Relaxed structures: Cmcm Sr3Sn2O7(100) on P4/nmm BaHfN2(001)

1 cell of Sr3Sn2O7(100) on 2 of BaHfN2(001), with [010] along [110]; the film is strained by +2.1% and +0.7% in the plane and −0.8% along its normal. The learned potential PET-MAD placed the film on the substrate, for up to three pairs of terminations. DFT then relaxed up to 6 Å on each side of the interface, with the rest of the substrate held and the rest of the film rigid, and the same atoms of each slab alone.

The interface (12 Ba, 12 Hf, 24 N, 28 O, 8 Sn and 12 Sr atoms), relaxed in r2SCAN+rVV10:
96
Lattice="4.1228 4.1228 0 -4.1228 4.1228 0 0 0 57.6" pbc="T T F"
Ba 0.004 2.057 7.193
Ba 0.004 6.18 7.193
N -2.068 4.116 7.541
N 2.055 4.116 7.541
Hf -2.062 4.12 9.505
Hf 2.061 4.12 9.505
N 0 4.122 10.226
N -2.06 6.182 10.228
N 2.062 6.182 10.228
N 0 8.244 10.226
Hf 0.001 2.061 10.937
Hf 0.001 6.183 10.937
N 0 2.061 12.916
N 0 6.184 12.916
Ba -2.061 4.123 13.133
Ba 2.061 4.123 13.133
Ba 0 2.061 15.665
Ba 0 6.184 15.665
N -2.061 4.123 15.883
N 2.061 4.123 15.883
Hf -2.061 4.123 17.862
Hf 2.061 4.123 17.862
N 0 0 18.577
N -2.061 2.061 18.577
N 2.061 2.061 18.577
N 0 4.123 18.577
Hf 0 2.061 19.292
Hf 0 6.184 19.292
N 0 2.061 21.272
N 0 6.184 21.272
Ba -2.061 4.123 21.489
Ba 2.061 4.123 21.489
Ba 0 2.061 24.021
Ba 0 6.184 24.021
N -2.061 4.123 24.238
N 2.061 4.123 24.238
Hf -2.058 4.124 26.212
Hf 2.061 4.121 26.212
N -2.06 2.061 26.922
N -4.122 4.122 26.922
N 0.001 4.122 26.946
N -2.06 6.184 26.946
Hf -0.004 2.055 27.654
Hf 0.008 6.189 27.654
N -0.02 2.032 29.629
N 0.031 6.206 29.629
Ba -2.051 4.131 29.753
Ba 2.055 4.115 29.754
O 1.962 3.78 32.217
O -1.723 4.232 32.217
Sr 0.021 2.143 32.353
Sr -0.082 6.169 32.353
O 0.068 0.16 33.961
O 1.905 6.119 33.951
Sn -2.005 4.056 34.213
Sn 2.131 4.069 34.213
O 0.067 3.855 34.485
O -1.792 6.121 34.491
Sr 0.145 1.945 36.204
O -2.301 3.796 36.208
O 2.38 4.377 36.208
Sr 0.12 6.042 36.205
O 0.085 4.041 37.92
O -1.974 6.102 37.913
Sn -1.98 4.035 38.21
Sn 2.15 4.046 38.21
O -4.037 4.039 38.443
O -1.975 1.979 38.453
Sr 0.134 2.025 39.995
Sr 0.036 6.053 39.995
O 1.926 3.81 40.221
O -1.756 4.27 40.222
O -0.141 1.753 42.369
O 0.308 6.332 42.368
Sr -2.026 3.992 42.597
Sr 2.198 4.086 42.597
O 0.089 4.041 44.14
O -1.976 6.101 44.145
Sn 0.089 1.985 44.381
Sn 0.081 6.097 44.38
O -1.976 1.98 44.672
O -4.037 4.041 44.677
O 0.364 2.279 46.382
Sr -1.991 4.023 46.372
Sr 2.158 4.058 46.37
O -0.197 5.803 46.382
O -4.032 4.041 48.069
O 2.143 6.095 48.084
Sn 0.09 1.988 48.387
Sn 0.073 6.092 48.387
O 0.077 4.039 48.638
O -1.979 6.107 48.618
Sr -2.068 3.963 50.123
Sr 2.231 4.122 50.123
O -0.154 1.722 50.368
O 0.32 6.356 50.369

The strained slab of Cmcm Sr3Sn2O7(100) alone (28 O, 8 Sn and 12 Sr atoms), relaxed in r2SCAN+rVV10:
48
Lattice="4.1228 4.1228 0 -4.1228 4.1228 0 0 0 32" pbc="T T F"
O 1.974 3.733 6.923
O -1.674 4.215 6.921
Sr 0 2.23 7.125
Sr -0.168 6.191 7.127
O 0.063 0.262 8.685
O 1.801 6.124 8.679
Sn -2.014 4.063 8.908
Sn 2.122 4.08 8.908
O 0.063 3.762 9.199
O -1.7 6.124 9.204
Sr 0.157 1.92 10.932
O -2.313 3.815 10.912
O 2.365 4.385 10.912
Sr 0.143 6.033 10.932
O 0.086 4.043 12.629
O -1.973 6.104 12.622
Sn -1.979 4.037 12.919
Sn 2.151 4.048 12.919
O -1.974 1.981 13.162
O -4.037 4.041 13.152
Sr 0.135 2.026 14.704
Sr 0.036 6.055 14.704
O 1.927 3.812 14.93
O -1.756 4.272 14.931
O -0.14 1.755 17.078
O 0.309 6.334 17.078
Sr -2.025 3.993 17.306
Sr 2.199 4.088 17.306
O 0.089 4.043 18.849
O -1.975 6.103 18.854
Sn 0.09 1.987 19.09
Sn 0.082 6.098 19.09
O -1.975 1.982 19.381
O -4.036 4.043 19.386
O 0.364 2.28 21.091
Sr -1.991 4.025 21.081
Sr 2.159 4.06 21.079
O -0.197 5.805 21.091
O -4.032 4.043 22.778
O 2.143 6.097 22.793
Sn 0.091 1.99 23.096
Sn 0.074 6.094 23.096
O 0.078 4.041 23.348
O -1.978 6.109 23.327
Sr -2.067 3.965 24.832
Sr 2.232 4.124 24.832
O -0.153 1.724 25.078
O 0.321 6.358 25.078
